Relaxed crystal structures

TiVFe4Si2 (P4/mmm), relaxed in r2SCAN:
{"group": "P4/mmm", "cell": {"a": 3.944, "c": 5.744}, "sites": [["Fe", "4i", 0, 0.5, 0.2565], ["Ti", "1a", 0, 0, 0], ["V", "1d", 0.5, 0.5, 0.5], ["Si", "1b", 0, 0, 0.5], ["Si", "1c", 0.5, 0.5, 0]]}

V2Fe4GeSi (R-3m), relaxed in r2SCAN:
{"group": "R-3m", "cell": {"a": 4.021, "c": 19.72}, "sites": [["Fe", "6c", 0, 0, 0.1228], ["Fe", "6c", 0, 0, 0.373], ["V", "6c", 0, 0, 0.2509], ["Si", "3a", 0, 0, 0], ["Ge", "3b", 0, 0, 0.5]]}

TiVFe4Ge2 (R-3m), relaxed in r2SCAN:
{"group": "R-3m", "cell": {"a": 4.089, "c": 20.029}, "sites": [["Fe", "6c", 0, 0, 0.1271], ["Fe", "6c", 0, 0, 0.3773], ["Ge", "6c", 0, 0, 0.2509], ["Ti", "3a", 0, 0, 0], ["V", "3b", 0, 0, 0.5]]}

TiVFe4Si2 (R-3m), relaxed in r2SCAN:
{"group": "R-3m", "cell": {"a": 3.985, "c": 19.522}, "sites": [["Fe", "6c", 0, 0, 0.1269], ["Fe", "6c", 0, 0, 0.377], ["Si", "6c", 0, 0, 0.2501], ["Ti", "3a", 0, 0, 0], ["V", "3b", 0, 0, 0.5]]}

TiVFe4Si2 (R-3m), no spin, relaxed in r2SCAN:
{"group": "R-3m", "cell": {"a": 3.965, "c": 19.412}, "sites": [["Fe", "6c", 0, 0, 0.1267], ["Fe", "6c", 0, 0, 0.377], ["Si", "6c", 0, 0, 0.2499], ["Ti", "3a", 0, 0, 0], ["V", "3b", 0, 0, 0.5]]}

Ti5V2MnFe16Si8 (I4/mmm), relaxed in r2SCAN:
{"group": "I4/mmm", "cell": {"a": 7.952, "c": 11.226}, "sites": [["Fe", "16n", 0, 0.2553, 0.124], ["Fe", "16n", 0, 0.2521, 0.3769], ["Mn", "2a", 0, 0, 0], ["Ti", "2b", 0, 0, 0.5], ["V", "4c", 0, 0.5, 0], ["Ti", "8f", 0.25, 0.25, 0.25], ["Si", "8h", 0.248, 0.248, 0], ["Si", "4e", 0, 0, 0.2475], ["Si", "4d", 0, 0.5, 0.25]]}

V2Fe4GeSi (P4/mmm), relaxed in r2SCAN:
{"group": "P4/mmm", "cell": {"a": 3.997, "c": 5.763}, "sites": [["Fe", "4i", 0, 0.5, 0.2453], ["Si", "1a", 0, 0, 0], ["Ge", "1d", 0.5, 0.5, 0.5], ["V", "1b", 0, 0, 0.5], ["V", "1c", 0.5, 0.5, 0]]}

V2Fe4GeSi (Pmmm), relaxed in r2SCAN:
{"group": "Pmmm", "cell": {"a": 4.643, "b": 4.646, "c": 4.524}, "sites": [["Fe", "2j", 0.2483, 0, 0.5], ["Fe", "2o", 0.5, 0.2468, 0], ["V", "2r", 0, 0.5, 0.247], ["Si", "1a", 0, 0, 0], ["Ge", "1h", 0.5, 0.5, 0.5]]}
